Relaxed structures from a DFT study of the etch step (*O)3SiH + HF(g) + NH3(g) → (*O)2SiHF + *OH + NH3(g) (HF breaking the Si-O back bond, with NH3 as the proton's relay) on α-cristobalite SiO2(101) with 4.9 Si-H per nm²

They can include metastable forms, forms that only their symmetry keeps from distorting, and reference structures, such as a clean host or a free molecule. Many lattices were held, and may come from another functional. Learned potentials proposed many of the starting structures, and made any amorphous part.

A slab (1 F, 20 H, 1 N, 56 O and 32 Si atoms), relaxed in r2SCAN+rVV10 with the first 40 atoms held:
110
Lattice="12.8567 0 0 -2.0524 12.6918 0 0 0 25" pbc="T T F"
H 7.08 2.814 6
H 3.353 5.987 6
H -0.375 9.16 6
H 8.755 12.333 6
H 1.73 0.184 6.474
H 10.859 3.357 6.474
H 7.132 6.53 6.474
H 3.405 9.703 6.474
O 5.86 1.102 7.332
O 2.133 4.275 7.332
O 11.262 7.448 7.332
O 7.535 10.621 7.332
Si 6.589 2.542 7.355
Si 2.862 5.715 7.355
Si -0.866 8.888 7.355
Si 8.264 12.061 7.355
Si 2.254 0.295 7.843
O 9.267 0.518 7.774
Si 11.383 3.467 7.843
O 5.539 3.691 7.774
Si 7.656 6.64 7.843
O 1.812 6.864 7.774
Si 3.929 9.813 7.843
O 10.941 10.037 7.774
O 0 2.816 7.898
O 9.129 5.989 7.898
O 5.402 9.162 7.898
O 1.675 12.335 7.898
Si 5.232 0.017 8.345
O 2.383 1.84 8.29
Si 1.505 3.19 8.345
O 11.512 5.013 8.29
Si 10.634 6.363 8.345
O 7.785 8.186 8.29
Si 6.907 9.536 8.345
O 4.058 11.358 8.29
O 7.806 2.577 8.414
O 4.078 5.75 8.414
O 0.351 8.923 8.414
O 9.481 12.096 8.414
Si 9.106 1.718 8.847
Si 5.377 4.893 8.846
Si 1.649 8.066 8.844
Si 10.779 11.239 8.843
O 10.407 2.676 8.865
O 6.68 5.848 8.866
O 2.955 9.019 8.867
O -0.772 12.191 8.867
O 5.258 0.643 9.836
O 1.535 3.821 9.833
O 10.665 6.989 9.836
O 6.936 10.158 9.839
O 8.921 1.099 10.324
O 5.171 4.304 10.333
O 1.439 7.478 10.33
O 10.569 10.649 10.331
Si 4.666 0.383 11.313
O 0.17 2.136 11.296
Si 0.94 3.559 11.31
O 9.28 5.334 11.329
Si 10.076 6.736 11.316
O 5.605 8.472 11.339
Si 6.349 9.905 11.318
O 1.854 11.646 11.313
O 3.631 1.556 11.706
O -0.089 4.74 11.702
O 9.059 7.938 11.693
O 5.306 11.072 11.709
Si 9.5 1.305 11.825
Si 5.756 4.465 11.832
Si 2.028 7.642 11.826
Si -1.692 10.829 11.821
O 7.216 3.792 11.941
O 3.494 6.974 11.924
O -0.237 10.138 11.931
O 10.958 0.618 11.968
O 9.645 2.873 12.153
O 2.179 9.198 12.245
O -1.533 12.382 12.235
Si 8.735 4.193 12.349
O 5.903 6.02 12.255
Si 1.278 10.539 12.347
O 5.856 0.404 12.409
Si 12.477 1.039 12.357
O 2.128 3.573 12.408
O 11.265 6.756 12.411
Si 5.005 7.362 12.359
O 7.548 9.953 12.415
O 8.481 0.536 12.815
Si 3.454 2.733 12.815
O 4.741 3.712 12.836
Si -0.266 5.908 12.818
O 1.023 6.889 12.838
Si 8.876 9.098 12.806
O 10.152 10.096 12.85
Si 5.135 12.263 12.803
H 12.586 1.556 13.724
H 8.812 4.679 13.731
H 5.053 7.879 13.734
H 1.334 11.061 13.72
H 8.134 11.717 14.041
H 3.283 2.171 14.158
H -0.435 5.349 14.161
H 8.701 8.537 14.15
H 4.982 11.704 14.151
F 10.2 1.862 14.935
H 10.31 0.887 15.009
N 8.413 12.001 14.976
H 9.351 11.644 15.132
H 7.795 11.535 15.632

A slab (1 F, 20 H, 1 N, 56 O and 32 Si atoms), relaxed in r2SCAN+rVV10 with the first 40 atoms held:
110
Lattice="12.8567 0 0 -2.0524 12.6918 0 0 0 25" pbc="T T F"
H 7.08 2.814 6
H 3.353 5.987 6
H -0.375 9.16 6
H 8.755 12.333 6
H 1.73 0.184 6.474
H 10.859 3.357 6.474
H 7.132 6.53 6.474
H 3.405 9.703 6.474
O 5.86 1.102 7.332
O 2.133 4.275 7.332
O 11.262 7.448 7.332
O 7.535 10.621 7.332
Si 6.589 2.542 7.355
Si 2.862 5.715 7.355
Si -0.866 8.888 7.355
Si 8.264 12.061 7.355
Si 2.254 0.295 7.843
O 9.267 0.518 7.774
Si 11.383 3.467 7.843
O 5.539 3.691 7.774
Si 7.656 6.64 7.843
O 1.812 6.864 7.774
Si 3.929 9.813 7.843
O 10.941 10.037 7.774
O 0 2.816 7.898
O 9.129 5.989 7.898
O 5.402 9.162 7.898
O 1.675 12.335 7.898
Si 5.232 0.017 8.345
O 2.383 1.84 8.29
Si 1.505 3.19 8.345
O 11.512 5.013 8.29
Si 10.634 6.363 8.345
O 7.785 8.186 8.29
Si 6.907 9.536 8.345
O 4.058 11.358 8.29
O 7.806 2.577 8.414
O 4.078 5.75 8.414
O 0.351 8.923 8.414
O 9.481 12.096 8.414
Si 9.104 1.718 8.846
Si 5.377 4.894 8.841
Si 1.65 8.066 8.845
Si 10.779 11.239 8.845
O 10.408 2.674 8.866
O 6.683 5.846 8.869
O 2.955 9.019 8.867
O -0.773 12.193 8.866
O 5.265 0.642 9.835
O 1.541 3.818 9.836
O 10.663 6.98 9.84
O 6.938 10.163 9.834
O 8.891 1.126 10.329
O 5.17 4.304 10.33
O 1.445 7.471 10.33
O 10.576 10.644 10.33
Si 4.711 0.364 11.325
O 0.223 2.104 11.309
Si 0.968 3.536 11.317
O 9.34 5.274 11.327
Si 10.092 6.707 11.323
O 5.61 8.464 11.313
Si 6.358 9.904 11.318
O 1.883 11.636 11.323
O 3.675 1.544 11.723
O -0.073 4.7 11.727
O 9.052 7.87 11.73
O 5.321 11.064 11.722
Si 9.496 1.258 11.822
Si 5.771 4.47 11.816
Si 2.044 7.631 11.822
Si -1.68 10.799 11.823
O 10.974 0.607 11.88
O 7.229 3.789 11.93
O 3.51 6.957 11.913
O -0.215 10.127 11.912
O 2.194 9.182 12.249
Si 12.475 1.002 12.334
O 9.64 2.816 12.252
Si 8.751 4.161 12.346
O 5.922 6.019 12.259
Si 5.019 7.366 12.342
Si 1.295 10.528 12.349
O -1.53 12.351 12.253
O 5.902 0.392 12.406
O 2.165 3.562 12.407
O 11.291 6.731 12.409
O 7.563 9.912 12.399
O 8.532 0.476 12.837
Si 3.488 2.72 12.819
O 4.767 3.725 12.846
Si -0.242 5.889 12.821
O 1.051 6.862 12.836
Si 8.88 9.068 12.817
O 10.179 10.032 12.834
Si 5.158 12.234 12.861
H 12.509 1.529 13.706
H 8.805 4.683 13.722
H 5.064 7.88 13.719
H 1.338 11.041 13.725
H 3.328 2.187 14.175
H -0.413 5.343 14.17
H 8.703 8.523 14.167
H 4.984 11.608 14.167
H 5.643 4.03 14.805
F 6.804 1.3 15.093
H 6.641 2.261 15.263
H 7.118 4.375 15.439
N 6.316 3.759 15.517
H 5.894 3.915 16.426

A slab (1 F, 17 H, 56 O and 32 Si atoms), relaxed in r2SCAN+rVV10 with the first 40 atoms held:
106
Lattice="12.8567 0 0 -2.0524 12.6918 0 0 0 25" pbc="T T F"
H 7.08 2.814 6
H 3.353 5.987 6
H -0.375 9.16 6
H 8.755 12.333 6
H 1.73 0.184 6.474
H 10.859 3.357 6.474
H 7.132 6.53 6.474
H 3.405 9.703 6.474
O 5.86 1.102 7.332
O 2.133 4.275 7.332
O 11.262 7.448 7.332
O 7.535 10.621 7.332
Si 6.589 2.542 7.355
Si 2.862 5.715 7.355
Si -0.866 8.888 7.355
Si 8.264 12.061 7.355
Si 2.254 0.295 7.843
O 9.267 0.518 7.774
Si 11.383 3.467 7.843
O 5.539 3.691 7.774
Si 7.656 6.64 7.843
O 1.812 6.864 7.774
Si 3.929 9.813 7.843
O 10.941 10.037 7.774
O 0 2.816 7.898
O 9.129 5.989 7.898
O 5.402 9.162 7.898
O 1.675 12.335 7.898
Si 5.232 0.017 8.345
O 2.383 1.84 8.29
Si 1.505 3.19 8.345
O 11.512 5.013 8.29
Si 10.634 6.363 8.345
O 7.785 8.186 8.29
Si 6.907 9.536 8.345
O 4.058 11.358 8.29
O 7.806 2.577 8.414
O 4.078 5.75 8.414
O 0.351 8.923 8.414
O 9.481 12.096 8.414
Si 9.101 1.717 8.847
Si 5.378 4.895 8.844
Si 1.65 8.067 8.846
Si 10.78 11.239 8.846
O 10.407 2.668 8.869
O 6.681 5.847 8.865
O 2.954 9.022 8.864
O -0.772 12.193 8.864
O 5.289 0.622 9.848
O 1.523 3.83 9.83
O 10.653 7.009 9.828
O 6.988 10.142 9.831
O 8.865 1.109 10.334
O 5.177 4.302 10.329
O 1.443 7.482 10.332
O 10.586 10.659 10.336
H 5.393 11.918 10.865
Si 4.652 0.488 11.328
O 0.09 2.217 11.312
Si 0.893 3.621 11.299
O 9.184 5.444 11.32
Si 10.025 6.827 11.303
Si 6.314 9.969 11.292
O 5.538 8.555 11.394
O 1.872 11.749 11.444
O 5.237 11.17 11.456
O 3.574 1.672 11.576
O -0.116 4.83 11.651
O 9.038 8.053 11.659
Si 9.452 1.386 11.826
Si 5.724 4.509 11.836
Si 2.005 7.688 11.835
Si -1.709 10.888 11.837
O 10.891 0.678 11.974
O 7.183 3.827 11.998
O 3.462 7.008 11.974
O -0.241 10.235 11.985
O 9.643 2.971 12.094
O 5.879 6.071 12.219
O 2.159 9.25 12.215
O -1.575 12.46 12.195
Si 12.415 1.091 12.349
Si 8.708 4.275 12.331
O 5.807 0.698 12.43
O 2.065 3.633 12.416
O 11.205 6.805 12.41
Si 4.977 7.41 12.391
O 7.484 10.037 12.408
Si 1.283 10.595 12.416
Si 3.404 2.783 12.757
O 4.685 3.773 12.828
Si -0.311 5.974 12.791
O 0.967 6.966 12.838
Si 8.82 9.2 12.796
O 8.434 0.753 12.895
O 10.112 10.179 12.85
Si 6.965 0.597 13.543
H 12.504 1.596 13.726
H 8.833 4.725 13.724
H 5.049 7.871 13.782
H 1.347 11.035 13.815
H 3.259 2.145 14.07
H -0.477 5.376 14.119
H 8.649 8.599 14.121
F 4.829 11.892 14.28
H 6.754 1.638 14.551

A slab (1 F, 17 H, 56 O and 32 Si atoms), relaxed in r2SCAN+rVV10 with the first 40 atoms held:
106
Lattice="12.8567 0 0 -2.0524 12.6918 0 0 0 25" pbc="T T F"
H 7.08 2.814 6
H 3.353 5.987 6
H -0.375 9.16 6
H 8.755 12.333 6
H 1.73 0.184 6.474
H 10.859 3.357 6.474
H 7.132 6.53 6.474
H 3.405 9.703 6.474
O 5.86 1.102 7.332
O 2.133 4.275 7.332
O 11.262 7.448 7.332
O 7.535 10.621 7.332
Si 6.589 2.542 7.355
Si 2.862 5.715 7.355
Si -0.866 8.888 7.355
Si 8.264 12.061 7.355
Si 2.254 0.295 7.843
O 9.267 0.518 7.774
Si 11.383 3.467 7.843
O 5.539 3.691 7.774
Si 7.656 6.64 7.843
O 1.812 6.864 7.774
Si 3.929 9.813 7.843
O 10.941 10.037 7.774
O 0 2.816 7.898
O 9.129 5.989 7.898
O 5.402 9.162 7.898
O 1.675 12.335 7.898
Si 5.232 0.017 8.345
O 2.383 1.84 8.29
Si 1.505 3.19 8.345
O 11.512 5.013 8.29
Si 10.634 6.363 8.345
O 7.785 8.186 8.29
Si 6.907 9.536 8.345
O 4.058 11.358 8.29
O 7.806 2.577 8.414
O 4.078 5.75 8.414
O 0.351 8.923 8.414
O 9.481 12.096 8.414
Si 9.103 1.717 8.848
Si 5.378 4.892 8.845
Si 1.65 8.066 8.845
Si 10.78 11.24 8.843
O 10.407 2.673 8.865
O 6.682 5.845 8.867
O 2.955 9.024 8.874
O -0.771 12.193 8.866
O 5.26 0.64 9.838
O 1.53 3.82 9.834
O 10.655 6.991 9.836
O 6.941 10.148 9.835
O 8.891 1.122 10.33
O 5.171 4.294 10.329
O 1.449 7.477 10.332
O 10.591 10.648 10.33
Si 4.691 0.433 11.329
O 0.148 2.151 11.31
Si 0.927 3.567 11.309
O 9.27 5.344 11.334
Si 10.06 6.758 11.318
O 5.695 8.33 11.287
Si 6.322 9.831 11.294
O 2.02 11.632 11.434
O 3.535 1.524 11.641
H 4.238 10.529 11.58
O 5.134 10.881 11.641
O -0.093 4.758 11.693
O 9.044 7.951 11.703
Si 9.484 1.304 11.82
Si 5.751 4.4 11.834
Si 2.046 7.632 11.826
Si -1.68 10.84 11.823
O 10.937 0.611 11.933
O 7.225 3.741 11.926
O 3.508 6.956 11.92
O -0.197 10.195 11.922
O 9.666 2.876 12.188
O 2.212 9.192 12.239
O -1.538 12.399 12.227
Si 12.446 1.033 12.344
Si 8.732 4.192 12.337
O 5.887 5.932 12.323
O 5.851 0.665 12.415
O 2.115 3.581 12.409
O 11.26 6.77 12.405
Si 5.034 7.306 12.356
O 7.516 9.974 12.376
Si 1.313 10.537 12.401
Si 3.414 2.684 12.78
O 4.742 3.606 12.81
Si -0.271 5.926 12.808
O 1.025 6.9 12.837
Si 8.846 9.141 12.797
O 10.159 10.094 12.829
O 8.492 0.588 12.864
Si 7.02 0.559 13.515
H 12.507 1.55 13.718
H 8.779 4.676 13.724
H 5.076 7.882 13.706
H 1.334 10.998 13.794
H 3.242 2.099 14.114
H -0.443 5.362 14.149
H 8.665 8.59 14.143
F 4.795 11.904 14.329
H 6.872 1.663 14.467

A slab (1 F, 17 H, 56 O and 32 Si atoms), relaxed in r2SCAN+rVV10 with the first 40 atoms held:
106
Lattice="12.8567 0 0 -2.0524 12.6918 0 0 0 25" pbc="T T F"
H 7.08 2.814 6
H 3.353 5.987 6
H -0.375 9.16 6
H 8.755 12.333 6
H 1.73 0.184 6.474
H 10.859 3.357 6.474
H 7.132 6.53 6.474
H 3.405 9.703 6.474
O 5.86 1.102 7.332
O 2.133 4.275 7.332
O 11.262 7.448 7.332
O 7.535 10.621 7.332
Si 6.589 2.542 7.355
Si 2.862 5.715 7.355
Si -0.866 8.888 7.355
Si 8.264 12.061 7.355
Si 2.254 0.295 7.843
O 9.267 0.518 7.774
Si 11.383 3.467 7.843
O 5.539 3.691 7.774
Si 7.656 6.64 7.843
O 1.812 6.864 7.774
Si 3.929 9.813 7.843
O 10.941 10.037 7.774
O 0 2.816 7.898
O 9.129 5.989 7.898
O 5.402 9.162 7.898
O 1.675 12.335 7.898
Si 5.232 0.017 8.345
O 2.383 1.84 8.29
Si 1.505 3.19 8.345
O 11.512 5.013 8.29
Si 10.634 6.363 8.345
O 7.785 8.186 8.29
Si 6.907 9.536 8.345
O 4.058 11.358 8.29
O 7.806 2.577 8.414
O 4.078 5.75 8.414
O 0.351 8.923 8.414
O 9.481 12.096 8.414
Si 9.102 1.717 8.848
Si 5.378 4.893 8.846
Si 1.651 8.068 8.844
Si 10.78 11.239 8.844
O 10.407 2.672 8.865
O 6.683 5.845 8.867
O 2.956 9.019 8.867
O -0.771 12.193 8.867
O 5.258 0.644 9.835
O 1.53 3.817 9.835
O 10.666 6.992 9.835
O 6.937 10.162 9.833
O 8.893 1.125 10.335
O 5.178 4.297 10.333
O 1.443 7.485 10.333
O 10.584 10.651 10.332
Si 4.674 0.424 11.316
O 0.143 2.141 11.303
Si 0.922 3.558 11.306
O 9.258 5.359 11.321
Si 10.071 6.759 11.315
O 5.751 8.309 11.288
Si 6.35 9.821 11.294
O 1.976 11.643 11.426
O 3.529 1.53 11.626
O 5.159 10.875 11.6
O -0.105 4.741 11.69
O 9.064 7.955 11.701
Si 9.486 1.331 11.821
Si 5.75 4.397 11.841
Si 2.047 7.633 11.824
Si -1.682 10.838 11.825
O 7.227 3.74 11.944
O 3.518 6.97 11.893
O -0.205 10.187 11.924
O 10.926 0.616 11.958
O 9.686 2.904 12.164
O -1.545 12.397 12.232
Si 12.444 1.032 12.348
Si 8.737 4.206 12.33
O 5.879 5.925 12.345
Si 5.04 7.308 12.343
O 2.189 9.181 12.274
O 5.834 0.666 12.408
O 2.107 3.575 12.411
O 11.267 6.758 12.406
O 7.531 9.95 12.398
Si 1.306 10.535 12.398
H 4.723 10.757 12.452
Si 3.408 2.678 12.774
O 4.74 3.596 12.81
Si -0.264 5.911 12.806
O 1.043 6.867 12.829
Si 8.866 9.127 12.812
O 10.166 10.095 12.843
O 8.474 0.673 12.89
Si 6.997 0.577 13.508
H 12.517 1.558 13.718
H 8.796 4.688 13.717
H 5.063 7.9 13.69
H 1.329 11.011 13.788
H 3.239 2.085 14.105
H -0.437 5.349 14.148
H 8.697 8.562 14.154
F 4.809 11.836 14.203
H 6.796 1.587 14.546
